Relaxed structures: Cmcm BaPdS2(110) on P-3m1 Hf2N2S(0001)

2 cells of BaPdS2(110) on 6 of Hf2N2S(0001), with [1-10] along [1-100]; the film is strained by −2.1% and −4.4% in the plane and +2.4% along its normal. The learned potential PET-MAD placed the film on the substrate, for up to three pairs of terminations. DFT then relaxed up to 6 Å on each side of the interface, with the rest of the substrate held and the rest of the film rigid, and the same atoms of each slab alone.

The interface (16 Ba, 48 Hf, 48 N, 16 Pd and 56 S atoms), relaxed in r2SCAN+rVV10:
184
Lattice="0 6.1848 0 -10.7124 0 0 0 0 61.44" pbc="T T F"
N -7.142 2.063 6.732
N -3.571 2.063 6.732
N -0.001 2.063 6.732
N -8.928 5.155 6.732
N -5.357 5.155 6.732
N -1.786 5.155 6.732
Hf -8.928 1.032 7.265
Hf -5.357 1.032 7.265
Hf -1.786 1.032 7.265
Hf -7.142 4.124 7.265
Hf -3.571 4.124 7.265
Hf -0.001 4.124 7.265
S -10.711 0.003 9.159
S -7.14 0.003 9.159
S -3.57 0.003 9.159
S -8.926 3.095 9.159
S -5.355 3.095 9.159
S -1.784 3.095 9.159
Hf -7.143 2.062 11.044
Hf -3.572 2.062 11.044
Hf -0.001 2.062 11.044
Hf -8.928 5.154 11.044
Hf -5.357 5.154 11.044
Hf -1.787 5.154 11.044
N -8.927 1.031 11.494
N -5.356 1.031 11.494
N -1.785 1.031 11.494
N -7.142 4.123 11.494
N -3.571 4.123 11.494
N 0 4.123 11.494
N -7.142 2.062 13.214
N -3.571 2.062 13.214
N 0 2.062 13.214
N -8.927 5.154 13.214
N -5.356 5.154 13.214
N -1.785 5.154 13.214
Hf -8.927 1.031 13.659
Hf -5.356 1.031 13.659
Hf -1.785 1.031 13.659
Hf -7.142 4.123 13.659
Hf -3.571 4.123 13.659
Hf 0 4.123 13.659
S -7.142 0 15.551
S -3.571 0 15.551
S 0 0 15.551
S -8.927 3.092 15.551
S -5.356 3.092 15.551
S -1.785 3.092 15.551
Hf -7.142 2.062 17.443
Hf -3.571 2.062 17.443
Hf 0 2.062 17.443
Hf -8.927 5.154 17.443
Hf -5.356 5.154 17.443
Hf -1.785 5.154 17.443
N -8.927 1.031 17.888
N -5.356 1.031 17.888
N -1.785 1.031 17.888
N -7.142 4.123 17.888
N -3.571 4.123 17.888
N 0 4.123 17.888
N -7.142 2.062 19.608
N -3.571 2.062 19.608
N 0 2.062 19.608
N -8.927 5.154 19.608
N -5.356 5.154 19.608
N -1.785 5.154 19.608
Hf -8.927 1.031 20.053
Hf -5.356 1.031 20.053
Hf -1.785 1.031 20.053
Hf -7.142 4.123 20.053
Hf -3.571 4.123 20.053
Hf 0 4.123 20.053
S -7.142 0 21.945
S -3.571 0 21.945
S 0 0 21.945
S -8.927 3.092 21.945
S -5.356 3.092 21.945
S -1.785 3.092 21.945
Hf -7.142 2.062 23.837
Hf -3.571 2.062 23.837
Hf 0 2.062 23.837
Hf -8.927 5.154 23.837
Hf -5.356 5.154 23.837
Hf -1.785 5.154 23.837
N -8.927 1.031 24.282
N -5.356 1.031 24.282
N -1.785 1.031 24.282
N -7.142 4.123 24.282
N -3.571 4.123 24.282
N 0 4.123 24.282
N -10.708 2.066 25.999
N -7.146 2.066 25.998
N -3.571 2.06 25.997
N -5.359 5.148 26.005
N -1.783 5.148 26.004
N -8.927 5.155 26.001
Hf -5.368 1.032 26.429
Hf -1.774 1.032 26.429
Hf -3.571 4.116 26.435
Hf -8.927 1.037 26.454
Hf -10.7 4.124 26.461
Hf -7.154 4.123 26.46
S -10.701 0.005 28.321
S -7.154 0.009 28.324
S -3.572 0.02 28.287
S -5.366 3.047 28.357
S -1.777 3.045 28.357
S -8.924 3.079 28.405
Hf -5.327 5.151 30.029
Hf -1.819 5.15 30.027
Hf -8.931 5.218 30.149
Hf -3.574 2.034 30.205
Hf -7.112 2.101 30.582
Hf -0.038 2.101 30.596
N -5.31 0.944 30.73
N -1.838 0.942 30.731
N -3.572 4.119 30.715
N -8.931 1.037 30.848
N -7.122 4.257 30.792
N -0.024 4.258 30.794
S -6.52 2.21 33.235
S -0.637 2.214 33.233
Ba -6.308 5.311 33.361
Ba -0.853 5.314 33.359
S -3.58 0.334 34.23
S -8.937 0.202 34.511
Pd -4.939 2.064 35.045
Pd -2.22 2.064 35.045
Pd -10.247 2.03 35.268
Pd -7.625 2.027 35.269
S -6.236 3.78 36.037
S -0.925 3.781 36.036
S -3.579 2 36.963
S -8.938 1.939 37.243
Ba -3.582 5.126 37.186
Ba -8.938 5.072 37.3
Ba -6.26 2.459 38.994
Ba -0.904 2.459 38.994
S -6.261 5.584 39.1
S -0.905 5.584 39.1
S -8.939 3.789 40.241
S -3.583 3.789 40.241
Pd -10.274 5.558 41.043
Pd -4.918 5.558 41.043
Pd -7.596 5.545 41.051
Pd -2.24 5.545 41.051
S -6.261 1.129 41.852
S -0.905 1.129 41.852
S -8.939 5.518 42.994
S -3.583 5.518 42.994
Ba -8.938 2.457 43.098
Ba -3.582 2.457 43.098
Ba -6.26 6.017 44.853
Ba -0.904 6.017 44.853
S -6.261 2.957 44.958
S -0.905 2.957 44.958
S -8.939 1.162 46.1
S -3.583 1.162 46.1
Pd -10.274 2.93 46.902
Pd -7.596 2.917 46.91
Pd -4.918 2.93 46.902
Pd -2.24 2.917 46.91
S -6.261 4.686 47.711
S -0.905 4.686 47.711
S -8.939 2.89 48.852
S -3.583 2.89 48.852
Ba -8.938 6.015 48.956
Ba -3.582 6.015 48.956
Ba -6.259 3.358 50.679
Ba -0.903 3.358 50.679
S -6.261 0.31 50.816
S -0.905 0.31 50.816
S -8.938 4.655 51.931
S -3.582 4.655 51.931
Pd -10.281 0.216 52.796
Pd -7.591 0.21 52.8
Pd -4.925 0.216 52.796
Pd -2.235 0.21 52.8
S -6.259 2.015 53.597
S -0.903 2.015 53.597
Ba -8.935 3.151 54.551
Ba -3.579 3.151 54.551
S -8.94 0.075 54.725
S -3.584 0.075 54.725

The strained slab of Cmcm BaPdS2(110) alone (16 Ba, 16 Pd and 32 S atoms), relaxed in r2SCAN+rVV10:
64
Lattice="0 6.1848 0 -10.7124 0 0 0 0 34.56" pbc="T T F"
S -6.265 2.166 6.546
S -0.909 2.165 6.548
Ba -6.265 5.274 6.728
Ba -0.908 5.274 6.729
S -8.943 0.24 7.64
S -3.587 0.24 7.639
Pd -10.278 2.033 8.459
Pd -7.609 2.034 8.457
Pd -4.922 2.033 8.458
Pd -2.253 2.033 8.458
S -6.265 3.773 9.338
S -0.909 3.772 9.339
S -8.943 1.955 10.428
S -3.588 1.954 10.428
Ba -8.943 5.09 10.559
Ba -3.588 5.088 10.557
Ba -6.265 2.428 12.297
Ba -0.909 2.428 12.297
S -6.266 5.553 12.403
S -0.91 5.553 12.403
S -8.944 3.758 13.544
S -3.588 3.758 13.544
Pd -10.28 5.527 14.346
Pd -4.923 5.527 14.346
Pd -7.601 5.514 14.355
Pd -2.245 5.514 14.355
S -6.266 1.098 15.155
S -0.91 1.098 15.155
S -8.944 5.487 16.297
S -3.588 5.487 16.297
Ba -8.943 2.426 16.401
Ba -3.587 2.426 16.401
Ba -6.265 5.986 18.156
Ba -0.909 5.986 18.156
S -6.266 2.926 18.262
S -0.91 2.926 18.262
S -8.944 1.131 19.403
S -3.588 1.131 19.403
Pd -10.28 2.899 20.205
Pd -7.601 2.886 20.213
Pd -4.923 2.899 20.205
Pd -2.245 2.886 20.213
S -6.266 4.655 21.014
S -0.91 4.655 21.014
S -8.944 2.859 22.156
S -3.588 2.859 22.156
Ba -8.943 5.984 22.26
Ba -3.587 5.984 22.26
Ba -6.264 3.326 23.982
Ba -0.908 3.326 23.982
S -6.266 0.279 24.119
S -0.91 0.279 24.119
S -8.943 4.624 25.234
S -3.587 4.624 25.234
Pd -10.287 0.185 26.099
Pd -7.596 0.179 26.103
Pd -4.93 0.185 26.099
Pd -2.24 0.179 26.103
S -6.264 1.984 26.9
S -0.908 1.984 26.9
Ba -8.941 3.12 27.855
Ba -3.584 3.12 27.855
S -8.945 0.044 28.028
S -3.589 0.044 28.028
